Relaxed point defects in Sc2O3 (C2/m)

Each is one defect in a periodic cell, named by the atoms that it adds and removes. Nearby atoms may have rearranged, and its site needn't be the most stable one. Unless it was free, the lattice is the bulk crystal's, which may come from another functional.

One interstitial H atom (HO45Sc30, charge +1), loosely relaxed in r2SCAN:
76
Lattice="5.1518 1.5961 7.8576 1.4704 6.3842 -7.8585 -6.6222 7.9803 0.0008" pbc="T T T"
O 1.452 6.378 -7.814
Sc -2.793 11.165 -6.757
Sc 0.788 7.945 -6.379
O -3.877 12.781 -5.637
O 0.53 9.53 -5.157
O 0.434 6.37 -5.041
O -1.959 8.014 -4.908
O -1.803 11.153 -4.898
Sc 2.886 6.369 -4.017
Sc -4.07 11.175 -4.027
Sc -1.424 6.375 -3.886
Sc -1.083 9.545 -3.818
Sc -1.028 12.722 -3.789
H 0.761 6.369 -3.734
O 3.439 8.003 -2.971
O -3.318 9.571 -2.966
O -3.174 12.717 -2.97
O 0.955 3.212 -2.669
O 1.101 6.367 -2.722
O 0.959 9.539 -2.676
O -1.261 4.821 -2.231
O -1.261 7.932 -2.231
O -1.23 11.114 -2.193
O -1.252 14.362 -2.171
Sc 0.655 4.761 -1.405
Sc 0.658 7.986 -1.422
Sc -5.933 9.593 -1.433
Sc 0.701 11.14 -1.444
Sc -2.345 6.374 -1.07
Sc -2.356 9.568 -1.092
Sc 4.317 7.975 -1.033
Sc -2.287 12.759 -1.03
O 2.363 4.765 -0.298
O -4.274 6.372 -0.269
O 2.359 7.968 -0.312
O -4.273 9.564 -0.267
O 2.353 11.184 -0.265
O -0.008 3.188 0.004
O 0.03 6.374 -0.012
O 0.045 9.55 0.011
O -0.055 12.774 -0.002
O -2.344 4.789 0.26
O 4.261 6.382 0.322
O -2.344 7.97 0.262
O 4.265 9.575 0.307
O -2.35 11.14 0.275
Sc 2.287 6.364 1.032
Sc 2.288 9.57 1.041
Sc 2.347 3.182 1.086
Sc -4.28 7.971 1.05
Sc -0.712 4.742 1.468
Sc 5.942 6.382 1.478
Sc -0.697 7.974 1.46
Sc -0.698 11.191 1.451
O 1.273 1.554 2.215
O 1.23 4.735 2.189
O 1.248 7.968 2.184
O 1.233 11.212 2.2
O -0.913 6.362 2.685
O -0.915 9.582 2.69
O -0.951 12.78 2.703
O 3.314 3.191 2.974
O 3.188 6.328 2.956
O -3.259 7.971 2.984
Sc 1.1 3.167 3.829
Sc 1.021 6.33 3.793
Sc 1.018 9.606 3.799
Sc 4.058 4.792 4.046
Sc -2.5 9.604 4.074
O 1.838 4.775 4.898
O 1.79 7.968 4.864
O -0.558 6.364 5.182
O -0.556 9.582 5.192
O 3.911 3.22 5.678
Sc -0.79 7.965 6.424
Sc 2.81 4.774 6.791

One interstitial H atom (HO45Sc30, charge -1), loosely relaxed in r2SCAN:
76
Lattice="5.1518 1.5961 7.8576 1.4704 6.3842 -7.8585 -6.6222 7.9803 0.0008" pbc="T T T"
Sc -2.71 11.275 -6.731
Sc 0.781 7.98 -6.426
O -3.959 12.767 -5.645
O 0.502 6.395 -5.182
O 0.517 9.59 -5.188
O -1.879 7.983 -4.885
O -1.943 11.032 -4.784
Sc 2.545 6.411 -4.036
Sc -4.088 11.147 -4.046
Sc -1.19 12.766 -4.007
Sc -1.105 6.38 -3.834
Sc -1.057 9.536 -3.784
O -3.296 12.76 -3.005
O 3.267 8.018 -2.918
O -3.366 9.541 -2.93
O 0.929 3.182 -2.687
O 0.938 6.379 -2.689
O 0.93 9.594 -2.69
O -1.252 4.787 -2.223
O -1.239 7.972 -2.214
O -1.276 11.144 -2.187
O -1.304 14.384 -2.196
Sc 0.693 4.78 -1.458
Sc 0.718 7.987 -1.464
Sc 0.671 11.203 -1.454
Sc -5.918 9.561 -1.44
Sc -2.353 6.384 -1.103
Sc -2.372 9.584 -1.089
Sc -2.306 12.761 -1.098
Sc 4.295 7.984 -1.047
O -4.296 6.384 -0.357
O 2.362 4.767 -0.301
O 2.353 7.998 -0.261
O 2.336 11.227 -0.272
O -4.281 9.519 -0.245
O 0.061 3.181 0.017
O 0.06 6.38 0.004
O 6.521 7.979 -0.036
O 0.055 9.583 0.018
O -0.104 12.777 -0.048
O -2.291 4.759 0.209
O -2.292 8.001 0.213
O 4.235 6.376 0.278
O 4.25 9.614 0.276
O -2.373 11.149 0.278
Sc 2.316 3.161 1.06
Sc 2.315 6.375 1.051
Sc -4.182 7.873 1.132
Sc 2.31 9.618 1.065
Sc -0.661 4.789 1.418
Sc 5.894 6.384 1.444
Sc -0.658 7.981 1.415
Sc -0.696 11.169 1.429
H -3.153 6.374 1.694
O 1.225 1.599 2.218
O 1.261 4.783 2.183
O 1.256 7.986 2.197
O 1.224 11.173 2.206
O -0.896 6.382 2.681
O -0.963 9.563 2.667
O -0.965 12.756 2.678
O 3.271 3.198 2.982
O 3.289 6.381 2.951
O -3.413 8.114 3.075
Sc 1.075 3.189 3.809
Sc 1.061 6.389 3.808
Sc 1.064 9.576 3.804
Sc 4.055 4.795 4.033
Sc -2.544 9.616 4.077
O 1.843 4.797 4.868
O 1.869 7.981 4.857
O -0.537 6.396 5.165
O -0.559 9.567 5.16
O 3.895 3.207 5.663
Sc -0.842 7.97 6.402
Sc 2.775 4.784 6.755

One interstitial H atom (HO90Sc60, atomic moments summing to 0.7 μB), relaxed in r2SCAN:
151
Lattice="-5.1518 7.9803 -7.8576 -5.1518 -7.9803 -7.8576 -13.2444 0 0.0017" pbc="T T T"
O -19.275 0 -15.441
Sc -21.207 0.004 -14.639
Sc -17.61 0.001 -14.27
O -9.042 -1.596 -13.518
O -15.668 0 -13.517
O -9.043 1.598 -13.517
O -17.863 -1.596 -13.031
O -11.239 0 -13.03
O -17.863 1.6 -13.03
O -13.629 -1.596 -12.745
O -20.249 -0.001 -12.741
O -13.631 1.594 -12.741
Sc -9.218 -3.192 -11.894
Sc -15.843 -1.596 -11.896
Sc -9.218 0.001 -11.896
Sc -15.841 1.596 -11.894
Sc -9.219 3.189 -11.891
Sc -12.851 -3.192 -11.683
Sc -19.478 -1.598 -11.678
Sc -12.854 -0.001 -11.679
Sc -19.468 1.582 -11.664
Sc -12.853 3.19 -11.679
O -8.445 -4.789 -10.831
O -15.062 -3.192 -10.839
O -8.445 -1.595 -10.831
O -15.067 -0.001 -10.831
O -8.447 1.591 -10.821
O -15.066 3.192 -10.828
O -8.439 4.788 -10.827
O -17.46 -4.788 -10.545
O -10.832 -3.193 -10.543
O -17.46 -1.597 -10.545
O -10.834 0 -10.545
O -17.455 1.592 -10.54
O -10.834 3.191 -10.542
O -17.459 4.787 -10.542
O -13.027 -4.786 -10.06
O -19.661 -3.193 -10.058
O -13.026 -1.597 -10.06
O -19.65 0 -10.052
O -13.027 1.597 -10.055
O -13.029 4.788 -10.055
O -19.648 3.196 -10.047
Sc -17.707 -6.381 -9.298
Sc -11.085 -4.79 -9.307
Sc -17.723 -3.192 -9.306
Sc -11.084 -1.595 -9.307
Sc -17.706 -0.005 -9.298
Sc -11.084 1.594 -9.302
Sc -17.706 3.19 -9.299
Sc -11.087 4.788 -9.303
Sc -17.705 6.386 -9.298
Sc -14.109 -6.388 -8.937
Sc -7.487 -4.791 -8.933
Sc -14.111 -3.192 -8.945
Sc -7.487 -1.595 -8.932
Sc -14.109 0.005 -8.937
Sc -7.486 1.598 -8.929
Sc -14.105 3.192 -8.93
Sc -7.486 4.788 -8.925
Sc -14.106 6.383 -8.93
O -16.048 -3.191 -8.168
O -16.041 -6.379 -8.13
O -9.419 -4.792 -8.136
O -9.419 -1.592 -8.134
O -16.041 -0.004 -8.13
O -9.419 1.598 -8.13
O -16.039 3.191 -8.133
O -9.419 4.788 -8.133
O -16.039 6.385 -8.131
O -11.766 -6.384 -7.856
O -5.156 -4.786 -7.86
O -11.759 -3.193 -7.852
O -5.154 -1.598 -7.859
O -11.765 0 -7.856
O -18.39 1.596 -7.855
O -11.772 3.192 -7.857
O -18.389 4.788 -7.854
O -11.772 6.384 -7.857
O -7.501 -6.387 -7.581
O -14.111 -4.8 -7.598
O -7.508 -3.193 -7.584
O -14.111 -1.584 -7.599
O -7.501 0.002 -7.582
O -14.123 1.595 -7.581
O -7.502 3.193 -7.577
O -14.124 4.788 -7.58
O -7.502 6.383 -7.578
Sc -9.434 -6.385 -6.783
Sc -16.052 -4.767 -6.783
Sc -9.441 -3.193 -6.788
Sc -16.052 -1.615 -6.784
Sc -9.433 0.002 -6.782
Sc -16.056 1.593 -6.781
Sc -9.437 3.193 -6.781
Sc -16.057 4.787 -6.782
Sc -9.437 6.383 -6.782
Sc -5.832 -6.385 -6.413
Sc -12.447 -4.791 -6.417
Sc -5.844 -3.192 -6.411
Sc -12.445 -1.593 -6.419
Sc -5.832 0 -6.413
Sc -12.457 1.594 -6.412
Sc -5.831 3.192 -6.411
Sc -12.456 4.788 -6.412
Sc -5.831 6.386 -6.412
H -14.753 -3.189 -6.083
O -10.512 -4.789 -5.659
O -3.91 -3.194 -5.654
O -10.512 -1.596 -5.659
O -3.892 -0.002 -5.66
O -10.515 1.596 -5.659
O -3.89 3.191 -5.66
O -10.515 4.787 -5.661
O -6.091 -4.791 -5.172
O -12.702 -3.191 -5.163
O -6.091 -1.593 -5.172
O -12.711 -0.004 -5.172
O -6.087 1.597 -5.172
O -12.71 3.192 -5.173
O -6.084 4.789 -5.173
O -8.478 -3.193 -4.885
O -8.478 0.001 -4.884
O -15.097 1.596 -4.883
O -8.477 3.192 -4.887
O -15.099 4.787 -4.885
O -15.116 -4.814 -4.848
O -15.118 -1.571 -4.847
Sc -10.684 -3.192 -4.032
Sc -4.066 -1.594 -4.035
Sc -10.688 0 -4.037
Sc -4.066 1.595 -4.038
Sc -10.691 3.193 -4.037
Sc -14.323 -3.193 -3.797
Sc -7.702 -1.596 -3.821
Sc -14.317 0.012 -3.806
Sc -7.701 1.597 -3.822
Sc -14.325 3.193 -3.822
O -9.915 -1.596 -2.97
O -3.294 0.004 -2.964
O -9.915 1.597 -2.974
O -5.681 -1.597 -2.684
O -12.302 0.002 -2.683
O -5.682 1.594 -2.687
O -14.496 -1.599 -2.189
O -7.875 -0.001 -2.197
O -14.499 1.597 -2.195
Sc -5.932 0 -1.444
Sc -2.335 -0.002 -1.071
O -4.267 -0.002 -0.272
O -13.239 0 0.002

Mn in place of one Sc atom (MnO45Sc29, charge +4), loosely relaxed in r2SCAN:
75
Lattice="5.1518 1.5961 7.8576 1.4704 6.3842 -7.8585 -6.6222 7.9803 0.0008" pbc="T T T"
Sc -2.802 11.206 -6.808
Sc 0.794 7.992 -6.412
O -3.882 12.758 -5.661
O 0.543 6.378 -5.184
O 0.543 9.597 -5.18
O -1.816 11.184 -4.904
O -1.876 7.943 -4.831
Sc -4.072 11.172 -4.05
Sc 2.506 6.381 -4.029
Sc -1.026 6.361 -3.803
Sc -1.033 9.599 -3.799
Sc -1.229 12.803 -3.789
O -3.247 12.758 -2.97
O 3.312 7.98 -2.948
O -3.216 9.635 -2.934
O 0.959 3.167 -2.717
O 0.926 6.342 -2.685
O 0.893 9.496 -2.671
O -1.268 4.713 -2.212
O -1.146 11.163 -2.151
O -1.261 14.392 -2.159
O -1.27 7.971 -2.115
Sc 0.929 11.28 -1.735
Sc -5.933 9.57 -1.452
Sc 0.702 4.741 -1.445
Sc 0.696 7.897 -1.411
Sc -2.246 6.345 -1.052
Sc -2.278 9.583 -1.079
Sc 4.269 7.965 -1.012
Sc -2.304 12.762 -1.04
O 2.374 4.733 -0.25
O -4.208 6.437 -0.301
O -4.202 9.496 -0.28
O 2.34 7.964 -0.206
O 2.256 11.129 -0.198
O 0.068 12.777 -0.061
O 0.052 3.188 0.033
O 0.005 6.305 -0.04
O -6.579 7.973 -0.04
O -0.033 9.273 0.223
O -2.37 4.745 0.268
O 4.266 6.363 0.303
O 4.266 9.577 0.298
O -2.303 11.131 0.304
O -2.146 7.987 0.454
Sc 2.364 3.133 1.073
Sc 2.322 6.322 1.059
Sc -4.342 7.965 1.101
Sc 2.366 9.563 1.117
Sc -0.563 11.298 1.296
Sc -0.667 4.761 1.369
Sc 5.97 6.425 1.4
Mn -0.706 8.165 1.514
O 1.255 1.592 2.202
O 1.032 7.991 2.17
O 1.175 4.883 2.284
O -1.12 6.757 2.321
O 1.207 11.079 2.294
O -1.182 9.39 2.475
O -0.922 12.755 2.617
O 3.234 3.241 3.013
O 3.249 6.396 3
O -3.41 8.01 3.005
Sc 1.015 3.192 3.811
Sc 1.245 6.392 3.863
Sc 1.258 9.632 3.939
Sc 4.182 4.784 4.011
Sc -2.747 9.608 4.126
O -0.625 6.501 4.857
O 1.897 7.984 4.938
O -0.583 9.636 4.994
O 1.534 4.801 5.071
O 3.871 3.231 5.67
Sc -0.752 8.041 6.314
Sc 2.776 4.752 6.78

Mn in place of one Sc atom (MnO45Sc29, charge +2, atomic moments summing to 2.1 μB), loosely relaxed in r2SCAN:
75
Lattice="5.1518 1.5961 7.8576 1.4704 6.3842 -7.8585 -6.6222 7.9803 0.0008" pbc="T T T"
Sc -2.829 11.184 -6.799
Sc 0.78 7.986 -6.411
O -3.89 12.769 -5.662
O 0.527 6.37 -5.174
O 0.523 9.589 -5.164
O -1.892 7.954 -4.868
O -1.823 11.179 -4.896
Sc 2.47 6.379 -4.03
Sc -4.074 11.159 -4.045
Sc -1.071 6.379 -3.808
Sc -1.089 9.571 -3.807
Sc -1.106 12.768 -3.798
O 3.355 7.951 -2.998
O -3.281 9.582 -2.961
O -3.267 12.787 -2.996
O 0.953 3.214 -2.685
O 0.922 6.379 -2.658
O 0.942 9.557 -2.674
O -1.26 4.8 -2.184
O -1.275 7.977 -2.153
O -1.242 11.157 -2.179
O -1.23 14.364 -2.202
Sc -5.927 9.577 -1.455
Sc 0.718 11.204 -1.493
Sc 0.677 4.761 -1.432
Sc 0.69 7.983 -1.419
Sc 4.318 7.975 -1.05
Sc -2.313 9.572 -1.054
Sc -2.326 12.77 -1.062
Sc -2.309 6.391 -1.048
O 2.345 4.788 -0.269
O -4.243 6.43 -0.286
O 2.373 7.977 -0.279
O -4.241 9.532 -0.278
O 2.336 11.169 -0.266
O 0.022 3.21 0.021
O 0.035 12.754 -0.02
O -0.006 6.482 0.083
O 0.005 9.462 0.085
O -2.359 4.788 0.271
O 4.277 6.372 0.281
O 4.273 9.583 0.28
O -2.352 11.172 0.271
O -2.233 7.983 0.443
Sc 2.323 3.178 1.062
Sc 2.332 6.379 1.061
Sc -4.311 7.981 1.081
Sc 2.334 9.577 1.063
Sc 5.951 6.366 1.427
Mn -0.6 7.984 1.375
Sc -0.701 11.135 1.444
Sc -0.73 4.817 1.471
O 1.249 1.586 2.202
O 1.209 4.819 2.228
O 1.159 7.979 2.165
O 1.227 11.148 2.222
O -1.045 6.619 2.523
O -1.021 9.362 2.527
O -0.944 12.741 2.677
O 3.31 3.19 2.957
O 3.252 6.404 2.987
O -3.36 7.99 2.998
Sc 1.066 3.198 3.816
Sc 1.14 6.389 3.831
Sc 1.136 9.576 3.837
Sc 4.072 4.788 4.033
Sc -2.561 9.592 4.052
O 1.843 4.784 4.902
O 1.84 7.981 4.912
O -0.564 6.37 5.075
O -0.562 9.61 5.082
O 3.902 3.203 5.657
Sc -0.752 7.997 6.359
Sc 2.81 4.785 6.784
O -1.465 9.574 7.825

Mn in place of one Sc atom (MnO45Sc29, charge -2, atomic moments summing to 4 μB), loosely relaxed in r2SCAN:
75
Lattice="5.1518 1.5961 7.8576 1.4704 6.3842 -7.8585 -6.6222 7.9803 0.0008" pbc="T T T"
Sc -2.804 11.215 -6.774
Sc 0.789 7.983 -6.432
O -3.923 12.722 -5.633
O 0.527 6.387 -5.191
O 0.502 9.587 -5.184
O -1.878 7.983 -4.891
O -1.865 11.18 -4.876
Sc 2.597 6.388 -4.085
Sc -4.084 11.177 -4.056
Sc -1.071 6.387 -3.825
Sc -1.078 9.574 -3.821
Sc -1.063 12.77 -3.801
O 3.359 7.986 -2.965
O -3.29 9.568 -2.982
O -3.293 12.754 -2.956
O 0.937 3.187 -2.696
O 0.967 6.388 -2.707
O 0.958 9.583 -2.691
O -1.24 4.809 -2.193
O -1.228 7.98 -2.22
O -1.248 11.158 -2.19
O -1.259 14.341 -2.18
Sc 0.708 4.794 -1.46
Sc 0.714 7.975 -1.455
Sc -5.944 9.57 -1.43
Sc 0.695 11.179 -1.436
Sc -2.359 6.393 -1.102
Sc -2.367 9.566 -1.102
Sc -2.335 12.759 -1.076
Sc 4.334 7.982 -1.049
O 2.356 4.749 -0.277
O -4.277 6.385 -0.293
O 2.377 7.98 -0.288
O -4.284 9.573 -0.288
O 2.365 11.214 -0.284
O 6.455 7.98 -0.081
O -0.022 3.194 -0.013
O 0.085 6.378 0.014
O 0.092 9.587 0.021
O -0.015 12.766 -0.007
O -2.264 7.981 0.218
O -2.338 4.823 0.28
O 4.247 6.352 0.294
O 4.249 9.611 0.289
O -2.34 11.138 0.275
Sc 2.349 3.149 1.086
Sc 2.317 6.372 1.064
Mn -4.169 7.974 1.118
Sc 2.313 9.589 1.058
Sc -0.664 4.788 1.428
Sc 5.941 6.386 1.425
Sc -0.658 7.982 1.422
Sc -0.675 11.171 1.435
O 1.229 1.652 2.231
O 1.259 4.778 2.201
O 1.263 7.98 2.192
O 1.253 11.185 2.195
O -0.941 6.387 2.676
O -0.944 9.569 2.677
O -0.965 12.764 2.675
O 3.302 3.19 2.974
O 3.273 6.388 2.974
O -3.34 7.979 3.038
Sc 1.087 3.189 3.814
Sc 1.082 6.388 3.805
Sc 1.071 9.576 3.794
Sc 4.074 4.794 4.047
Sc -2.544 9.577 4.062
O 1.873 4.803 4.889
O 1.864 7.989 4.874
O -0.526 6.388 5.166
O -0.535 9.577 5.163
O 3.894 3.216 5.66
Sc -0.789 7.989 6.428
Sc 2.831 4.804 6.782

Mn in place of one Sc atom (MnO45Sc29, charge -1, atomic moments summing to 4.8 μB), loosely relaxed in r2SCAN:
75
Lattice="5.1518 1.5961 7.8576 1.4704 6.3842 -7.8585 -6.6222 7.9803 0.0008" pbc="T T T"
Sc -2.815 11.177 -6.785
Sc 0.797 7.964 -6.418
O -3.874 12.729 -5.701
O 0.414 6.384 -5.237
O 0.522 9.556 -5.178
O -1.908 7.991 -4.877
O -1.837 11.165 -4.894
Sc -4.062 11.219 -4.044
Mn 2.554 6.387 -3.916
Sc -1.102 6.386 -3.832
Sc -1.087 9.573 -3.821
Sc -1.083 12.767 -3.82
O 3.398 8.024 -2.96
O -3.312 9.59 -2.978
O -3.226 12.726 -2.962
O 0.94 3.213 -2.695
O 0.874 6.39 -2.686
O 0.941 9.556 -2.688
O -1.28 4.787 -2.203
O -1.284 7.987 -2.198
O -1.241 11.139 -2.197
O -1.245 14.366 -2.197
Sc 0.665 4.802 -1.451
Sc -5.922 9.593 -1.456
Sc 0.691 11.16 -1.455
Sc 0.659 7.97 -1.44
Sc -2.349 6.389 -1.075
Sc 4.298 7.983 -1.072
Sc -2.352 9.574 -1.084
Sc -2.32 12.766 -1.078
O 2.351 4.791 -0.296
O -4.269 6.393 -0.28
O 2.35 7.973 -0.292
O -4.27 9.57 -0.28
O 2.354 11.173 -0.286
O -0.014 3.202 -0.018
O -0.014 6.384 0.004
O 0.011 9.572 0.011
O -0.014 12.759 -0.026
O -2.354 4.792 0.273
O 4.267 6.378 0.277
O -2.357 7.984 0.267
O 4.261 9.582 0.279
O -2.352 11.166 0.271
Sc 2.335 3.19 1.068
Sc 2.328 6.382 1.063
Sc -4.296 7.982 1.136
Sc 2.316 9.572 1.06
Sc -0.686 4.77 1.444
Sc 5.949 6.4 1.44
Sc -0.682 11.185 1.439
Sc -0.723 7.979 1.474
O 1.277 1.64 2.158
O 1.26 4.775 2.176
O 1.243 7.976 2.18
O 1.259 11.188 2.177
O -0.912 6.356 2.693
O -0.91 9.602 2.692
O -0.947 12.785 2.675
O -3.198 7.981 2.919
O 3.316 3.199 2.962
O 3.251 6.373 2.98
Sc 1.091 3.146 3.818
Sc 1.085 6.367 3.807
Sc 1.083 9.591 3.807
Sc 4.065 4.788 4.035
Sc -2.553 9.579 4.041
O 1.851 4.774 4.879
O 1.835 7.98 4.882
O -0.534 6.378 5.172
O -0.537 9.583 5.173
O 3.912 3.217 5.668
Sc -0.773 7.98 6.406
Sc 2.819 4.786 6.779
O 5.148 1.598 7.85

Mn in place of one Sc atom (MnO45Sc29, charge +3, atomic moments summing to 1 μB), loosely relaxed in r2SCAN:
75
Lattice="5.1518 1.5961 7.8576 1.4704 6.3842 -7.8585 -6.6222 7.9803 0.0008" pbc="T T T"
Sc -2.799 11.198 -6.805
Sc 0.781 8.008 -6.41
O -3.881 12.762 -5.66
O 0.531 6.383 -5.185
O 0.533 9.609 -5.175
O -1.83 11.177 -4.894
O -1.884 7.942 -4.842
Sc 2.51 6.385 -4.027
Sc -4.062 11.162 -4.042
Sc -1.052 6.358 -3.807
Sc -1.049 9.587 -3.792
Sc -1.193 12.803 -3.815
O 3.32 7.987 -2.954
O -3.243 12.757 -2.981
O -3.212 9.622 -2.918
O 0.96 3.164 -2.716
O 0.924 6.341 -2.683
O 0.886 9.484 -2.678
O -1.272 4.711 -2.214
O -1.15 11.154 -2.15
O -1.266 14.389 -2.159
O -1.279 7.941 -2.128
Sc 0.914 11.256 -1.712
Sc 0.693 4.736 -1.444
Sc 0.675 7.901 -1.398
Sc -5.933 9.572 -1.442
Sc -2.304 12.752 -1.057
Sc -2.26 6.341 -1.046
Sc 4.271 7.965 -1.01
Sc -2.25 9.566 -1.035
O 2.376 4.74 -0.275
O -4.216 6.432 -0.295
O -4.199 9.492 -0.274
O 2.347 7.948 -0.229
O 2.262 11.133 -0.204
O 0.065 3.175 0.029
O 0.003 6.291 -0.047
O 0.075 12.775 -0.045
O -0.043 9.336 0.181
O -2.367 4.733 0.262
O 4.269 6.352 0.302
O 4.255 9.578 0.296
O -2.314 11.145 0.308
O -2.155 7.948 0.478
Sc 2.345 3.15 1.071
Sc 2.328 6.321 1.051
Sc -4.307 7.966 1.111
Sc 2.334 9.554 1.1
Sc -0.57 11.285 1.301
Sc -0.68 4.802 1.396
Sc 5.967 6.425 1.409
Mn -0.686 8.169 1.518
O 1.247 1.591 2.201
O 1.208 4.829 2.24
O 1.066 8.005 2.159
O 1.21 11.091 2.296
O -1.016 6.68 2.403
O -1.159 9.401 2.497
O -0.929 12.761 2.622
O 3.244 3.228 3.011
O 3.233 6.39 2.995
O -3.418 8.013 3.024
Sc 1.016 3.194 3.807
Sc 1.158 6.407 3.808
Sc 1.256 9.627 3.94
Sc 4.165 4.783 4.004
Sc -2.731 9.609 4.127
O -0.631 6.492 4.926
O 1.878 7.958 4.923
O 1.525 4.811 5.039
O -0.573 9.632 5.018
O 3.869 3.235 5.669
Sc -0.759 8.042 6.335
Sc 2.759 4.751 6.768
O -1.452 9.571 7.819

Mn in place of one Sc atom (MnO90Sc59, atomic moments summing to 3.9 μB), relaxed in r2SCAN:
150
Lattice="-5.1518 7.9803 -7.8576 -5.1518 -7.9803 -7.8576 -13.2444 0 0.0017" pbc="T T T"
O -10.312 0 -15.712
O -19.139 0 -15.282
Sc -21.147 0.001 -14.572
Mn -17.522 0.001 -14.29
O -9.037 -1.596 -13.506
O -15.772 0.001 -13.545
O -9.037 1.596 -13.506
O -17.862 -1.549 -13.051
O -11.246 0.001 -13.021
O -17.861 1.553 -13.045
O -13.668 -1.576 -12.75
O -20.296 0.001 -12.669
O -13.667 1.576 -12.75
Sc -9.219 -3.189 -11.883
Sc -15.863 -1.599 -11.895
Sc -9.217 0.001 -11.869
Sc -15.862 1.601 -11.893
Sc -9.219 3.19 -11.883
Sc -12.869 -3.181 -11.679
Sc -19.457 -1.59 -11.675
Sc -12.869 -0.001 -11.675
Sc -19.458 1.592 -11.673
Sc -12.869 3.181 -11.679
O -8.443 -4.788 -10.821
O -15.068 -3.187 -10.823
O -8.447 -1.603 -10.808
O -15.087 0 -10.834
O -8.448 1.605 -10.808
O -15.068 3.189 -10.822
O -8.443 4.789 -10.82
O -17.444 -4.794 -10.526
O -10.841 -3.185 -10.545
O -17.464 -1.6 -10.541
O -10.84 -0.001 -10.531
O -17.463 1.599 -10.539
O -10.841 3.183 -10.545
O -17.444 4.793 -10.525
O -13.036 -1.593 -10.055
O -13.036 1.593 -10.055
O -13.029 -4.784 -10.041
O -19.644 -3.197 -10.043
O -19.648 0 -10.033
O -19.644 3.199 -10.042
O -13.029 4.784 -10.042
Sc -17.684 -6.389 -9.282
Sc -11.083 -4.779 -9.303
Sc -17.703 -3.194 -9.292
Sc -11.09 -1.595 -9.29
Sc -17.708 -0.001 -9.292
Sc -11.09 1.594 -9.291
Sc -17.702 3.194 -9.291
Sc -11.083 4.779 -9.304
Sc -17.684 6.389 -9.282
Sc -14.064 -6.388 -8.888
Sc -7.479 -4.786 -8.928
Sc -14.106 -3.193 -8.923
Sc -7.48 -1.596 -8.92
Sc -14.113 -0.001 -8.929
Sc -7.48 1.596 -8.921
Sc -14.106 3.192 -8.923
Sc -7.479 4.787 -8.927
Sc -14.064 6.388 -8.889
O -15.996 -6.429 -8.105
O -9.415 -4.774 -8.132
O -16.037 -3.195 -8.12
O -9.417 -1.593 -8.12
O -16.04 0 -8.124
O -9.417 1.594 -8.121
O -16.036 3.195 -8.12
O -9.415 4.774 -8.133
O -15.996 6.43 -8.105
O -11.748 -6.36 -7.869
O -11.769 -3.187 -7.85
O -11.769 3.187 -7.852
O -11.748 6.358 -7.873
O -18.368 -4.795 -7.842
O -18.386 -1.597 -7.845
O -11.771 0 -7.843
O -18.386 1.597 -7.845
O -18.368 4.796 -7.841
O -7.501 -6.375 -7.573
O -14.12 -4.783 -7.569
O -7.496 -3.193 -7.57
O -14.122 -1.594 -7.573
O -7.5 0 -7.564
O -14.123 1.594 -7.573
O -7.496 3.193 -7.57
O -14.121 4.783 -7.57
O -7.501 6.376 -7.572
Sc -9.45 -6.366 -6.799
Sc -16.053 -4.793 -6.77
Sc -9.437 -3.188 -6.773
Sc -16.056 -1.597 -6.77
Sc -9.434 0.001 -6.766
Sc -16.056 1.597 -6.77
Sc -9.437 3.188 -6.773
Sc -16.053 4.794 -6.771
Sc -9.451 6.367 -6.799
Sc -5.826 -6.389 -6.408
Sc -12.462 -4.814 -6.393
Sc -5.83 -3.193 -6.398
Sc -12.454 -1.6 -6.398
Sc -5.832 0 -6.398
Sc -12.455 1.602 -6.398
Sc -5.83 3.193 -6.399
Sc -12.461 4.815 -6.397
Sc -5.826 6.39 -6.408
O -10.519 -4.785 -5.655
O -10.52 4.786 -5.656
O -3.888 -3.196 -5.648
O -10.51 -1.595 -5.643
O -3.889 0 -5.647
O -10.511 1.596 -5.643
O -3.888 3.196 -5.647
O -6.101 -4.795 -5.17
O -12.704 -3.201 -5.158
O -6.088 -1.598 -5.161
O -12.706 0.001 -5.159
O -6.087 1.599 -5.16
O -12.704 3.204 -5.159
O -6.1 4.796 -5.17
O -15.089 -4.791 -4.876
O -8.479 -3.193 -4.871
O -15.094 -1.597 -4.874
O -8.473 0 -4.857
O -15.093 1.597 -4.874
O -8.479 3.193 -4.872
O -15.089 4.793 -4.876
Sc -10.682 -3.185 -4.019
Sc -4.064 -1.593 -4.022
Sc -10.674 0.001 -4.014
Sc -4.064 1.594 -4.021
Sc -10.682 3.188 -4.02
Sc -14.317 -3.19 -3.808
Sc -7.703 -1.604 -3.801
Sc -14.316 -0.001 -3.806
Sc -7.703 1.602 -3.801
Sc -14.317 3.191 -3.809
O -3.281 0 -2.955
O -9.901 -1.594 -2.945
O -9.901 1.596 -2.945
O -5.685 -1.592 -2.678
O -12.291 0 -2.669
O -5.685 1.591 -2.678
O -14.481 -1.597 -2.182
O -14.481 1.597 -2.183
O -7.888 0 -2.147
Sc -5.937 -0.001 -1.419
Sc -2.315 0 -1.058
O -4.261 0.001 -0.26
